Relaxed structures from a DFT study of these cases:
- a 2-atom Rh cluster on α-cristobalite SiO2(101) with 2.4 OSiMe3 and 2.4 OH per nm²
- a single Rh adatom on α-cristobalite SiO2(101) with 2.4 OSiMe3 and 2.4 OH per nm²
- a 3-atom Rh cluster on α-cristobalite SiO2(101) with 2.4 OSiMe3 and 2.4 OH per nm²
- a 4-atom Rh cluster on α-cristobalite SiO2(101) with 2.4 OSiMe3 and 2.4 OH per nm²
- a 5-atom Rh cluster on α-cristobalite SiO2(101) with 2.4 OSiMe3 and 2.4 OH per nm²
- a 6-atom Rh cluster on α-cristobalite SiO2(101) with 2.4 OSiMe3 and 2.4 OH per nm²

They can include metastable forms and reference structures, such as a clean host or a free molecule. Learned potentials proposed many of the starting structures, and made any amorphous part.

A slab (C12H48O64Rh3Si36, net moment 1 μB), relaxed in r2SCAN+rVV10 with the first 40 atoms held:
163
Lattice="12.8567 0 0 -2.0524 12.6918 0 0 0 30.6" pbc="T T F"
H 7.08 2.814 2
H 3.353 5.987 2
H -0.375 9.16 2
H 8.755 12.333 2
H 1.73 0.184 2.474
H 10.859 3.357 2.474
H 7.132 6.53 2.474
H 3.405 9.703 2.474
O 5.86 1.102 3.332
O 2.133 4.275 3.332
O 11.262 7.448 3.332
O 7.535 10.621 3.332
Si 6.589 2.542 3.355
Si 2.862 5.715 3.355
Si -0.866 8.888 3.355
Si 8.264 12.061 3.355
Si 2.254 0.294 3.843
O 9.266 0.518 3.774
Si 11.383 3.467 3.843
O 5.539 3.691 3.774
Si 7.656 6.64 3.843
O 1.812 6.864 3.774
Si 3.929 9.813 3.843
O 10.942 10.037 3.774
O 0 2.816 3.898
O 9.129 5.989 3.898
O 5.402 9.162 3.898
O 1.675 12.335 3.898
Si 5.232 0.017 4.345
O 2.383 1.84 4.29
Si 1.505 3.19 4.345
O 11.512 5.013 4.29
Si 10.634 6.363 4.345
O 7.785 8.186 4.29
Si 6.907 9.536 4.345
O 4.058 11.358 4.29
O 7.806 2.577 4.414
O 4.078 5.75 4.414
O 0.351 8.923 4.414
O 9.48 12.096 4.414
Si 9.102 1.722 4.84
Si 1.649 8.069 4.828
O 10.41 2.669 4.868
Si 5.375 4.889 4.854
O 6.68 5.844 4.866
O 2.956 9.018 4.867
Si 10.783 11.234 4.859
O -0.775 12.195 4.865
O 5.266 0.675 5.819
O 1.499 3.83 5.842
O 10.686 6.984 5.828
O 6.94 10.151 5.845
O 8.868 1.132 6.321
O 5.168 4.296 6.341
O 1.413 7.462 6.296
O 10.652 10.635 6.36
O 0.347 1.978 7.244
O 2.058 11.463 7.156
Si 4.761 0.255 7.291
Si 1.044 3.439 7.347
O 9.511 5.137 7.278
Si 10.204 6.599 7.316
O 5.849 8.258 7.286
Si 6.482 9.743 7.34
O 3.625 6.905 7.648
O 11.017 0.586 7.748
Si 2.141 7.521 7.728
Si 9.527 1.199 7.79
O 3.664 1.287 7.846
O 7.309 3.749 7.796
Si 5.799 4.325 7.832
O 9.118 7.694 7.79
Si -1.619 10.734 7.872
O 5.36 10.776 7.884
O -0.04 4.476 7.968
O -0.107 10.158 7.982
O 2.274 9.058 8.234
Si 1.45 10.442 8.248
O 6.011 0.248 8.311
Si 12.503 0.945 8.266
O 9.636 2.714 8.348
O 2.306 3.449 8.343
Si 8.802 4.103 8.31
O 11.462 6.67 8.32
Si 5.079 7.234 8.278
O 5.893 5.847 8.392
O 7.726 9.823 8.366
O -1.563 12.274 8.353
O 1.242 6.665 8.738
O 8.62 0.301 8.773
O 4.888 3.425 8.807
Si 8.98 8.915 8.841
O 10.307 9.842 8.841
Si 5.232 12.088 8.823
Si 3.529 2.536 8.885
Si -0.133 5.822 8.876
O 1.653 11.124 9.734
O 12.473 1.595 9.766
O 8.838 4.687 9.82
O 4.978 7.842 9.779
H 11.99 2.418 9.908
H 4.715 8.759 9.894
H 8.505 5.574 9.986
H 2.549 11.284 10.061
O 8.719 8.28 10.286
O 3.275 2.046 10.378
O -0.337 5.554 10.443
O 4.959 11.642 10.352
H 7.666 2.041 10.636
H 5.929 1.813 10.868
H 1.601 8.267 10.854
H -0.147 8.525 10.851
H 2.638 5.43 11.223
C 6.908 1.657 11.324
Rh 0.18 11.703 11.27
C 0.685 8.094 11.421
H 7.662 12.568 11.437
H 6.442 9.714 11.624
Si 2.632 1.151 11.661
H 12.162 3.479 11.658
Si 5.201 12.568 11.748
Si 0.386 6.277 11.774
Rh 0.395 1.054 11.889
Si 8.421 8.255 11.909
H 5.976 8.066 12.037
C 1.966 5.351 12.082
H 9.489 6.006 12.105
H 6.959 2.275 12.225
H 1.752 4.291 12.244
H 7.725 5.909 12.166
C 6.696 8.856 12.25
H 9.437 10.417 12.235
C 6.983 12.446 12.286
C 12.132 2.692 12.42
H 0.757 8.657 12.357
H 11.099 2.321 12.495
C 8.592 6.497 12.483
H 10.692 9.136 12.467
H 2.99 11.89 12.644
C 9.653 9.425 12.694
H 4.725 1.835 12.8
H 7.22 11.505 12.783
H -0.013 11.412 12.899
H 9.256 0.562 12.99
H 2.494 5.73 12.96
Rh -1.719 11.435 12.976
C 4.031 11.84 12.989
C 3.675 1.788 13.088
C -0.771 6.176 13.226
H 11.325 6.957 13.183
H 4.274 10.789 13.168
H 11.585 5.21 13.299
H 6.581 9.152 13.296
H 3.353 2.797 13.357
H -0.443 3.127 13.379
H 8.625 6.449 13.575
C 0.621 0.517 13.77
H 9.512 9.471 13.78
H 4.081 12.363 13.947
H 3.58 1.147 13.964
H -0.202 6.33 14.147
H 1.546 0.722 14.312
H 12.602 0.733 14.407

A slab (C12H48O64Rh3Si36, net moment 3 μB), relaxed in PBEsol with the first 40 atoms held:
163
Lattice="12.8567 0 0 -2.0524 12.6918 0 0 0 30.6" pbc="T T F"
H 7.08 2.814 2
H 3.353 5.987 2
H -0.375 9.16 2
H 8.755 12.333 2
H 1.73 0.184 2.474
H 10.859 3.357 2.474
H 7.132 6.53 2.474
H 3.405 9.703 2.474
O 5.86 1.102 3.332
O 2.133 4.275 3.332
O 11.262 7.448 3.332
O 7.535 10.621 3.332
Si 6.589 2.542 3.355
Si 2.862 5.715 3.355
Si -0.866 8.888 3.355
Si 8.264 12.061 3.355
Si 2.254 0.294 3.843
O 9.266 0.518 3.774
Si 11.383 3.467 3.843
O 5.539 3.691 3.774
Si 7.656 6.64 3.843
O 1.812 6.864 3.774
Si 3.929 9.813 3.843
O 10.942 10.037 3.774
O 0 2.816 3.898
O 9.129 5.989 3.898
O 5.402 9.162 3.898
O 1.675 12.335 3.898
Si 5.232 0.017 4.345
O 2.383 1.84 4.29
Si 1.505 3.19 4.345
O 11.512 5.013 4.29
Si 10.634 6.363 4.345
O 7.785 8.186 4.29
Si 6.907 9.536 4.345
O 4.058 11.358 4.29
O 7.806 2.577 4.414
O 4.078 5.75 4.414
O 0.351 8.923 4.414
O 9.48 12.096 4.414
Si 9.107 1.724 4.841
O 10.418 2.674 4.883
Si 5.377 4.887 4.857
O 6.684 5.845 4.882
Si 1.653 8.063 4.856
O 2.958 9.024 4.883
Si 10.78 11.235 4.864
O -0.766 12.189 4.882
O 10.675 7 5.842
O 5.309 0.625 5.851
O 1.554 3.814 5.851
O 6.902 10.136 5.87
O 8.875 1.136 6.325
O 5.162 4.248 6.331
O 1.453 7.459 6.344
O 10.569 10.659 6.367
O 9.464 5.147 7.223
O 0.458 1.93 7.29
Si 10.18 6.598 7.334
O 2.053 11.512 7.326
Si 4.831 0.273 7.355
Si 1.102 3.416 7.356
O 5.74 8.329 7.373
Si 6.451 9.78 7.396
O 11.08 0.593 7.686
Si 9.602 1.241 7.765
O 3.737 1.363 7.838
O 7.328 3.685 7.788
Si 5.845 4.346 7.801
O 3.59 6.902 7.844
Si 2.108 7.543 7.828
O -0.15 10.111 7.833
O -0.018 4.453 7.907
O 9.101 7.671 7.884
Si -1.653 10.721 7.862
O 5.403 10.874 7.989
Si 12.537 0.938 8.315
O 9.745 2.768 8.301
Si 8.819 4.101 8.285
O 6.004 5.886 8.259
O 2.203 9.086 8.332
Si 1.352 10.452 8.324
O 6.052 0.314 8.419
O 2.34 3.492 8.401
O 11.428 6.604 8.366
Si 5.09 7.232 8.386
O 7.722 9.826 8.405
O -1.549 12.239 8.432
O 8.696 0.411 8.802
O 1.171 6.687 8.828
Si 3.604 2.595 8.888
O 4.932 3.528 8.864
Si -0.15 5.75 8.879
Si 8.964 8.919 8.915
O 10.309 9.83 8.873
Si 5.312 12.19 8.931
O 12.443 1.567 9.813
O 8.85 4.683 9.806
H 12.149 2.491 9.894
O 5.185 7.645 9.934
O 1.322 11.082 9.862
H 8.263 5.432 10.011
H 1.284 12.052 9.981
O 3.379 1.972 10.359
O -0.347 5.266 10.413
O 8.742 8.388 10.42
H 4.489 8.13 10.492
O 5.219 11.907 10.531
H 7.619 2.432 10.616
H -0.009 8.323 10.789
H 11.08 8.047 10.977
H 10.064 1.073 11.099
H 6.094 9.474 11.072
H 6.038 1.894 11.229
H 6.606 6.274 11.26
C 7.113 1.936 11.458
C -0.796 7.917 11.458
Rh 1.923 9.795 11.532
H 0.906 3.412 11.646
H 8.126 12.077 11.615
H 2.043 6.5 11.665
Si 7.814 0.241 11.77
C 9.679 0.343 11.826
H 3.819 4.732 11.772
Si -0.354 6.153 11.838
Si 8 8.21 11.902
Rh 4.26 9.869 11.944
H 0.74 1.682 12.018
Si 3.126 2.34 11.977
H 8.126 5.712 12.073
C 7.336 6.481 12.059
C 6.626 9.463 12.058
C 1.306 2.593 12.265
H 7.255 2.575 12.346
H 5.183 3.708 12.264
H 7.037 10.456 12.283
C 4.104 3.873 12.401
H -0.77 8.522 12.38
H 10.329 5.192 12.531
Rh 2.985 7.914 12.509
C 1.38 6.195 12.554
H 1.147 12.625 12.644
H 4.789 0.695 12.846
H 9.993 0.668 12.832
H 5.94 9.108 12.881
C 3.708 0.865 12.951
H 1.745 5.243 12.964
C 11.333 5.263 12.979
H 6.786 6.397 13.012
H 9.736 9.53 13.11
H 11.692 4.237 13.16
H 4.244 11.51 13.245
H 1.123 2.84 13.325
H 10.008 7.781 13.319
C 9.235 8.56 13.253
H 1.366 6.977 13.367
C 5.114 12.216 13.376
H 3.937 4.16 13.453
H 5.895 11.679 13.935
H 6.787 0.331 14.027
H 3.495 1.01 14.024
H 11.249 5.77 13.953
H 8.704 8.592 14.219

A slab (C12H48O64Rh3Si36, net moment 3 μB), relaxed in rev-vdW-DF2 with the first 40 atoms held:
163
Lattice="12.8567 0 0 -2.0524 12.6918 0 0 0 30.6" pbc="T T F"
H 7.08 2.814 2
H 3.353 5.987 2
H -0.375 9.16 2
H 8.755 12.333 2
H 1.73 0.184 2.474
H 10.859 3.357 2.474
H 7.132 6.53 2.474
H 3.405 9.703 2.474
O 5.86 1.102 3.332
O 2.133 4.275 3.332
O 11.262 7.448 3.332
O 7.535 10.621 3.332
Si 6.589 2.542 3.355
Si 2.862 5.715 3.355
Si -0.866 8.888 3.355
Si 8.264 12.061 3.355
Si 2.254 0.294 3.843
O 9.266 0.518 3.774
Si 11.383 3.467 3.843
O 5.539 3.691 3.774
Si 7.656 6.64 3.843
O 1.812 6.864 3.774
Si 3.929 9.813 3.843
O 10.942 10.037 3.774
O 0 2.816 3.898
O 9.129 5.989 3.898
O 5.402 9.162 3.898
O 1.675 12.335 3.898
Si 5.232 0.017 4.345
O 2.383 1.84 4.29
Si 1.505 3.19 4.345
O 11.512 5.013 4.29
Si 10.634 6.363 4.345
O 7.785 8.186 4.29
Si 6.907 9.536 4.345
O 4.058 11.358 4.29
O 7.806 2.577 4.414
O 4.078 5.75 4.414
O 0.351 8.923 4.414
O 9.48 12.096 4.414
Si 9.106 1.723 4.847
O 10.42 2.673 4.892
Si 5.375 4.884 4.864
O 6.687 5.844 4.892
Si 1.651 8.06 4.865
O 2.96 9.022 4.893
Si 10.776 11.232 4.869
O -0.764 12.186 4.893
O 10.683 7.01 5.839
O 5.312 0.638 5.851
O 1.558 3.823 5.85
O 6.893 10.145 5.874
O 8.874 1.123 6.329
O 5.155 4.233 6.336
O 1.446 7.446 6.353
O 10.534 10.638 6.363
O 9.475 5.124 7.198
Si 4.806 0.251 7.34
O 0.453 1.911 7.26
Si 1.088 3.407 7.348
Si 10.173 6.59 7.322
O 2.045 11.477 7.264
O 5.752 8.295 7.35
Si 6.435 9.764 7.397
O 11.081 0.559 7.705
Si 9.599 1.211 7.773
O 3.688 1.323 7.824
O 7.335 3.657 7.788
Si 5.844 4.31 7.809
Si 2.102 7.522 7.843
O -0.161 10.055 7.78
O -0.05 4.437 7.889
O 3.588 6.879 7.856
O 9.072 7.656 7.855
Si -1.661 10.683 7.85
O 5.361 10.829 8.014
Si 12.556 0.91 8.302
O 9.745 2.74 8.324
Si 8.83 4.086 8.277
O 6.003 5.852 8.281
Si 1.334 10.434 8.284
O 6.015 0.29 8.425
O 2.321 3.481 8.407
O 11.411 6.604 8.371
Si 5.097 7.209 8.382
O 2.197 9.07 8.352
O 7.704 9.819 8.418
O -1.522 12.209 8.411
O 8.676 0.368 8.788
O 1.162 6.656 8.838
Si 3.579 2.56 8.881
O 4.926 3.473 8.857
Si -0.172 5.727 8.877
Si 8.947 8.894 8.909
O 10.299 9.805 8.877
Si 5.278 12.165 8.94
O 12.501 1.545 9.804
O 8.866 4.712 9.787
O 1.259 11.124 9.796
H 12.141 2.442 9.91
H 8.339 5.514 9.949
O 5.2 7.66 9.925
H 1.076 12.081 9.885
O 3.348 1.925 10.351
H 7.563 2.446 10.443
O -0.382 5.225 10.406
H 4.493 8.154 10.449
O 8.722 8.309 10.396
O 5.201 11.932 10.557
H -0.071 8.258 10.704
H 11.026 8.015 10.919
H 6.148 9.573 11.035
H 10.052 1.295 11.067
H 6.02 1.916 11.141
C 7.098 2.002 11.335
H 8.145 12.235 11.282
H 6.571 6.259 11.386
C -0.852 7.889 11.396
H 3.707 4.803 11.474
H 0.841 3.329 11.625
Rh 1.836 9.876 11.555
Si 7.846 0.338 11.727
C 9.72 0.45 11.687
Si -0.445 6.12 11.832
H 1.987 6.338 11.794
Si 8.005 8.225 11.905
Rh 4.195 9.946 11.873
Si 3.134 2.412 11.951
H 5.131 3.894 12.012
C 6.671 9.531 12.017
H 0.791 1.623 12.114
H 7.251 2.707 12.168
C 4.053 4.029 12.179
H 8.096 5.738 12.189
C 7.312 6.51 12.161
H 7.106 10.511 12.249
C 1.304 2.581 12.282
H -0.808 8.524 12.294
H 10.193 5.184 12.438
Rh 2.952 7.995 12.525
C 1.257 6.151 12.631
H 3.516 0.058 12.702
H 10.11 0.608 12.707
H 5.97 9.214 12.832
C 11.178 5.241 12.924
C 3.825 1.062 13.039
H 9.757 9.602 13.012
H 4.921 1.073 13.073
H 11.517 4.211 13.114
H 1.553 5.232 13.15
H 6.787 6.477 13.13
H 3.917 4.424 13.198
C 9.253 8.648 13.234
H 1.135 2.881 13.329
H 1.261 6.999 13.363
H 10.02 7.878 13.377
H 4.264 11.866 13.367
C 5.231 12.406 13.405
H 11.065 5.744 13.897
H 5.968 11.736 13.869
H 7.151 0.573 14.085
H 3.46 1.186 14.071
H 8.715 8.769 14.188

A slab (C12H48O64Rh3Si36, net moment 3 μB), relaxed in PBEsol with the first 40 atoms held:
163
Lattice="12.8567 0 0 -2.0524 12.6918 0 0 0 30.6" pbc="T T F"
H 7.08 2.814 2
H 3.353 5.987 2
H -0.375 9.16 2
H 8.755 12.333 2
H 1.73 0.184 2.474
H 10.859 3.357 2.474
H 7.132 6.53 2.474
H 3.405 9.703 2.474
O 5.86 1.102 3.332
O 2.133 4.275 3.332
O 11.262 7.448 3.332
O 7.535 10.621 3.332
Si 6.589 2.542 3.355
Si 2.862 5.715 3.355
Si -0.866 8.888 3.355
Si 8.264 12.061 3.355
Si 2.254 0.294 3.843
O 9.266 0.518 3.774
Si 11.383 3.467 3.843
O 5.539 3.691 3.774
Si 7.656 6.64 3.843
O 1.812 6.864 3.774
Si 3.929 9.813 3.843
O 10.942 10.037 3.774
O 0 2.816 3.898
O 9.129 5.989 3.898
O 5.402 9.162 3.898
O 1.675 12.335 3.898
Si 5.232 0.017 4.345
O 2.383 1.84 4.29
Si 1.505 3.19 4.345
O 11.512 5.013 4.29
Si 10.634 6.363 4.345
O 7.785 8.186 4.29
Si 6.907 9.536 4.345
O 4.058 11.358 4.29
O 7.806 2.577 4.414
O 4.078 5.75 4.414
O 0.351 8.923 4.414
O 9.48 12.096 4.414
Si 9.104 1.721 4.845
Si 1.651 8.067 4.848
O 10.416 2.672 4.885
Si 5.381 4.891 4.86
O 6.688 5.849 4.882
O 2.963 9.017 4.881
Si 10.781 11.228 4.866
O -0.776 12.199 4.883
O 5.264 0.653 5.843
O 10.668 6.988 5.846
O 6.956 10.168 5.847
O 1.512 3.808 5.856
O 8.863 1.118 6.326
O 1.423 7.464 6.33
O 5.203 4.307 6.363
O 10.62 10.586 6.351
O 5.833 8.301 7.28
O 2.06 11.506 7.279
Si 4.807 0.274 7.359
O 0.376 2.03 7.411
Si 1.097 3.482 7.39
O 9.583 5.146 7.354
Si 10.234 6.629 7.365
Si 6.494 9.779 7.352
O 11.063 0.541 7.682
O 3.633 6.904 7.682
Si 9.576 1.184 7.774
O 7.378 3.778 7.823
Si 5.875 4.386 7.84
Si 2.162 7.582 7.767
Si -1.575 10.685 7.838
O 3.744 1.367 7.908
O 9.134 7.689 7.904
O -0.084 10.059 7.888
O 5.389 10.83 7.902
O 0.026 4.555 7.968
Si 12.527 0.874 8.28
O 9.749 2.705 8.313
Si 5.091 7.273 8.293
O 2.33 9.109 8.271
O -1.469 12.249 8.256
O 6.087 0.32 8.355
O 2.384 3.543 8.363
Si 8.882 4.079 8.356
O 5.972 5.914 8.393
O 11.512 6.734 8.356
O 7.738 9.843 8.389
Si 1.426 10.47 8.366
O 8.692 0.334 8.819
O 1.269 6.766 8.841
Si 3.619 2.636 8.909
O 4.978 3.525 8.871
Si -0.083 5.874 8.907
Si 8.982 8.95 8.92
O 10.335 9.864 8.88
Si 5.285 12.125 8.88
O 4.997 7.868 9.807
O 1.559 11.104 9.836
O 12.393 1.32 9.877
O 8.946 4.545 9.91
H 4.594 8.747 9.91
H 11.904 2.137 10.085
H 8.358 5.253 10.227
O 3.342 2.19 10.429
O 8.746 8.442 10.427
O 5.109 11.66 10.415
O -0.29 5.497 10.47
H -0.278 8.563 10.453
H 0.774 11.147 10.473
H 7.454 2.111 10.954
H 10.933 8.044 11.012
H 5.753 1.602 11.115
H 6.953 6.062 11.262
C -0.871 8.171 11.308
H 6.341 9.901 11.378
Rh -1.268 10.511 11.358
Rh 0.499 0.184 11.495
H 2.211 7.096 11.47
H 9.727 0.256 11.554
C 6.744 1.558 11.591
H 0.917 3.733 11.554
H 4.01 4.931 11.806
Si -0.166 6.506 11.808
Si 8.063 8.177 11.929
Si 5.264 12.498 11.865
Si 3.119 2.617 12.019
H 8.523 5.697 12.095
C 7.646 6.362 12.069
H 5.622 8.46 12.127
H 5.301 3.789 12.245
H -0.74 8.849 12.22
C 6.488 9.136 12.154
H 3.618 0.259 12.269
C 1.343 3.089 12.34
C 1.606 6.739 12.318
H 0.709 2.177 12.448
C 4.246 4.049 12.422
C 7.055 12.577 12.387
H 6.691 2.087 12.557
H 2.057 5.812 12.699
H 3.164 11.477 12.688
H 7.479 11.617 12.713
H 10.635 5.563 12.82
Rh 0.146 11.854 12.759
H 7.094 6.197 13.009
H 9.752 9.659 13.02
C 3.538 1.102 13.052
C 11.675 5.709 13.148
H 1.662 7.499 13.115
H 6.504 9.641 13.131
C 4.188 11.587 13.085
H 9.214 0.599 13.221
C 9.282 8.677 13.244
H 1.276 3.622 13.304
H 4.579 10.577 13.275
H 12.086 4.719 13.404
H 10.095 7.948 13.375
H 4.136 4.338 13.481
H 4.51 1.123 13.57
H 2.732 0.931 13.811
H 4.131 12.117 14.05
H 11.666 6.321 14.063
H 8.753 8.766 14.208

A slab (C12H48O64Rh3Si36, net moment 3 μB), relaxed in rev-vdW-DF2 with the first 40 atoms held:
163
Lattice="12.8567 0 0 -2.0524 12.6918 0 0 0 30.6" pbc="T T F"
H 7.08 2.814 2
H 3.353 5.987 2
H -0.375 9.16 2
H 8.755 12.333 2
H 1.73 0.184 2.474
H 10.859 3.357 2.474
H 7.132 6.53 2.474
H 3.405 9.703 2.474
O 5.86 1.102 3.332
O 2.133 4.275 3.332
O 11.262 7.448 3.332
O 7.535 10.621 3.332
Si 6.589 2.542 3.355
Si 2.862 5.715 3.355
Si -0.866 8.888 3.355
Si 8.264 12.061 3.355
Si 2.254 0.294 3.843
O 9.266 0.518 3.774
Si 11.383 3.467 3.843
O 5.539 3.691 3.774
Si 7.656 6.64 3.843
O 1.812 6.864 3.774
Si 3.929 9.813 3.843
O 10.942 10.037 3.774
O 0 2.816 3.898
O 9.129 5.989 3.898
O 5.402 9.162 3.898
O 1.675 12.335 3.898
Si 5.232 0.017 4.345
O 2.383 1.84 4.29
Si 1.505 3.19 4.345
O 11.512 5.013 4.29
Si 10.634 6.363 4.345
O 7.785 8.186 4.29
Si 6.907 9.536 4.345
O 4.058 11.358 4.29
O 7.806 2.577 4.414
O 4.078 5.75 4.414
O 0.351 8.923 4.414
O 9.48 12.096 4.414
Si 9.104 1.719 4.85
O 10.418 2.673 4.893
Si 5.379 4.889 4.866
O 6.689 5.849 4.892
Si 1.649 8.064 4.857
O 2.965 9.016 4.892
Si 10.779 11.224 4.875
O -0.772 12.193 4.894
O 1.56 3.839 5.843
O 10.671 7.015 5.839
O 6.928 10.177 5.849
O 5.251 0.637 5.851
O 8.868 1.101 6.327
O 1.41 7.461 6.342
O 5.191 4.285 6.361
O 10.598 10.577 6.366
O 0.388 1.989 7.265
Si 1.089 3.454 7.347
O 9.509 5.178 7.29
Si 10.209 6.644 7.35
O 5.826 8.313 7.327
O 2.072 11.467 7.335
Si 4.784 0.261 7.366
Si 6.464 9.807 7.363
O 11.072 0.529 7.709
O 3.625 6.884 7.688
Si 9.588 1.192 7.775
O 7.36 3.732 7.841
Si 5.858 4.355 7.844
Si 2.14 7.539 7.79
Si -1.585 10.69 7.85
O 3.686 1.341 7.882
O -0.034 4.497 7.888
O 9.139 7.74 7.895
O -0.106 10.032 7.901
O 5.357 10.855 7.926
Si 12.557 0.898 8.24
O 9.774 2.732 8.272
Si 8.875 4.089 8.321
Si 5.084 7.251 8.312
O 2.293 9.058 8.343
O -1.45 12.257 8.259
O 6.063 0.36 8.365
O 2.32 3.504 8.399
O 5.977 5.893 8.385
O 11.483 6.687 8.356
O 7.732 9.904 8.378
Si 1.404 10.435 8.41
O 8.684 0.364 8.82
O 1.246 6.674 8.831
Si 3.58 2.596 8.912
O 4.934 3.502 8.86
Si -0.118 5.789 8.871
Si 8.946 8.982 8.931
O 10.319 9.903 8.94
Si 5.266 12.167 8.896
O 12.512 1.46 9.804
O 4.975 7.809 9.844
O 8.976 4.605 9.865
O 1.482 11.067 9.894
H 12.115 2.333 9.979
H 4.494 8.644 9.981
H 8.342 5.276 10.172
O 3.348 2.113 10.431
O -0.322 5.323 10.413
H -0.394 8.363 10.409
O 8.654 8.451 10.421
O 5.092 11.76 10.449
H 0.673 11.128 10.477
H 7.652 2.235 10.746
H 10.802 7.788 10.796
H 5.941 1.826 11.021
H 6.787 6.065 11.162
C -1.049 7.95 11.197
Rh -1.57 10.485 11.193
H 3.781 5.117 11.264
H 6.208 9.88 11.315
H 9.84 0.468 11.356
Rh 0.428 0.177 11.522
C 6.95 1.77 11.455
H 0.829 3.564 11.493
H 2.043 7.009 11.58
Si 7.454 0.003 11.825
H 5.201 4.177 11.774
Si -0.33 6.321 11.775
Si 7.932 8.161 11.913
Si 3.176 2.776 11.959
C 4.143 4.38 11.998
C 7.44 6.355 12.004
H 8.295 5.668 12.085
H -1.064 8.65 12.072
C 9.291 0.011 12.195
C 6.408 9.209 12.159
C 1.353 3.039 12.303
H 5.524 8.569 12.299
H 6.967 2.379 12.374
C 1.393 6.67 12.403
H 7.674 11.709 12.366
H 0.86 2.058 12.5
H 10.435 5.317 12.653
H 1.87 5.808 12.884
H 6.837 6.213 12.917
H 3.334 11.814 12.862
H 3.433 0.564 12.993
H 4.094 4.847 12.995
C 11.456 5.459 13.039
H 9.494 0.619 13.091
H 1.341 7.487 13.142
H 6.533 9.825 13.061
Rh -0.522 11.483 13.087
C 3.803 1.578 13.241
H 1.225 3.612 13.235
H 9.578 9.569 13.158
C 4.378 11.932 13.19
H 4.896 1.546 13.317
H 11.862 4.465 13.277
H 9.975 7.843 13.347
C 9.145 8.557 13.279
H 4.756 10.94 13.469
H 11.398 6.034 13.976
H 4.384 12.562 14.093
H 3.396 1.85 14.229
H 8.605 8.534 14.239

A slab (C12H48O64Rh4Si36), relaxed in r2SCAN+rVV10 with the first 40 atoms held:
164
Lattice="12.8567 0 0 -2.0524 12.6918 0 0 0 30.6" pbc="T T F"
H 7.08 2.814 2
H 3.353 5.987 2
H -0.375 9.16 2
H 8.755 12.333 2
H 1.73 0.184 2.474
H 10.859 3.357 2.474
H 7.132 6.53 2.474
H 3.405 9.703 2.474
O 5.86 1.102 3.332
O 2.133 4.275 3.332
O 11.262 7.448 3.332
O 7.535 10.621 3.332
Si 6.589 2.542 3.355
Si 2.862 5.715 3.355
Si -0.866 8.888 3.355
Si 8.264 12.061 3.355
Si 2.254 0.294 3.843
O 9.266 0.518 3.774
Si 11.383 3.467 3.843
O 5.539 3.691 3.774
Si 7.656 6.64 3.843
O 1.812 6.864 3.774
Si 3.929 9.813 3.843
O 10.942 10.037 3.774
O 0 2.816 3.898
O 9.129 5.989 3.898
O 5.402 9.162 3.898
O 1.675 12.335 3.898
Si 5.232 0.017 4.345
O 2.383 1.84 4.29
Si 1.505 3.19 4.345
O 11.512 5.013 4.29
Si 10.634 6.363 4.345
O 7.785 8.186 4.29
Si 6.907 9.536 4.345
O 4.058 11.358 4.29
O 7.806 2.577 4.414
O 4.078 5.75 4.414
O 0.351 8.923 4.414
O 9.48 12.096 4.414
Si 9.106 1.728 4.827
Si 5.375 4.89 4.849
Si 1.651 8.065 4.847
Si 10.775 11.237 4.847
O 10.413 2.672 4.864
O 6.681 5.842 4.865
O 2.953 9.022 4.865
O -0.772 12.184 4.866
O 5.269 0.611 5.849
O 1.57 3.815 5.837
O 10.674 6.999 5.826
O 6.904 10.145 5.859
O 8.889 1.142 6.305
O 5.167 4.274 6.326
O 1.48 7.465 6.334
O 10.537 10.652 6.332
O 0.52 1.857 7.2
O 9.512 5.085 7.173
Si 4.834 0.205 7.347
Si 1.116 3.355 7.315
Si 10.198 6.545 7.298
O 5.806 8.262 7.278
O 2.115 11.422 7.321
Si 6.482 9.723 7.37
O 11.112 0.619 7.644
Si 9.618 1.209 7.736
O -0.14 10.095 7.688
O 7.329 3.716 7.76
Si 5.835 4.333 7.798
Si 2.107 7.499 7.824
Si -1.644 10.672 7.798
O 3.739 1.258 7.889
O -0.038 4.347 7.859
O 3.615 6.941 7.858
O 9.112 7.591 7.864
O 5.412 10.755 8.026
Si 12.585 0.901 8.241
O 6.108 0.259 8.334
O 9.687 2.718 8.319
Si 8.827 4.088 8.252
O 5.955 5.855 8.314
O 11.466 6.547 8.289
Si 1.326 10.397 8.291
O 2.345 3.42 8.358
Si 5.127 7.25 8.354
O 2.121 9.01 8.407
O 7.763 9.756 8.355
O -1.549 12.182 8.384
O 8.746 0.281 8.705
O 1.201 6.542 8.749
O 4.926 3.458 8.806
Si -0.151 5.655 8.807
O 10.347 9.754 8.798
Si 3.6 2.539 8.875
Si 9.003 8.854 8.87
Si 5.335 12.125 8.875
O 12.554 1.558 9.721
O 8.877 4.737 9.738
H 12.232 2.459 9.829
O 5.282 7.803 9.849
O 1.189 11.052 9.793
H 0.86 11.959 9.82
H 7.359 2.303 9.941
H 8.375 5.542 9.898
O -0.387 5.179 10.325
O 3.357 1.991 10.359
O 8.799 8.315 10.362
H 4.695 8.43 10.385
O 5.24 11.955 10.491
H 0.023 8.267 10.589
H 5.954 2.002 10.941
H 11.164 7.972 10.949
H 6.497 9.855 10.919
H 9.999 1.484 11.009
C 7.042 2.068 10.956
H 8.098 12.43 11.124
H 2.165 6.135 11.229
H 6.587 6.384 11.315
C -0.677 7.86 11.326
Si 7.805 0.489 11.56
C 9.671 0.609 11.574
H 7.326 2.913 11.588
H 1.012 3.345 11.639
Si -0.218 6.102 11.71
Rh 3.055 8.133 11.828
Si 8.086 8.278 11.861
C 6.859 9.679 11.935
Rh 4.378 10.215 11.918
Rh 1.945 10.344 11.882
H 0.512 1.703 12.024
Si 2.98 1.887 11.967
H 0.192 12.22 12.012
H 8.061 5.815 12.145
C 7.309 6.607 12.103
H 2.02 12.343 12.106
C 1.589 6.095 12.17
H -0.562 8.475 12.224
C 1.241 2.478 12.26
H 7.331 10.588 12.311
C 3.089 0.078 12.443
H 4.28 3.921 12.51
H 10.048 0.712 12.595
H 6.02 9.382 12.629
H 1.951 5.238 12.739
H 10.51 5.309 12.651
H 1.788 7 12.811
C 4.175 2.924 12.948
H 5.17 2.482 13.007
C 11.55 5.305 12.986
H 9.941 9.492 12.967
H 11.843 4.265 13.147
H 6.764 6.591 13.052
C 9.375 8.58 13.168
H 6.101 0.019 13.33
C 7.186 0.119 13.274
H 1.115 2.767 13.307
H 10.083 7.757 13.262
H 0.978 12.656 13.527
H 5.566 11.911 13.719
Rh 3.104 9.44 13.823
H 7.483 0.971 13.899
H 11.604 5.824 13.946
H 3.805 3.049 13.969
H 8.875 8.703 14.133
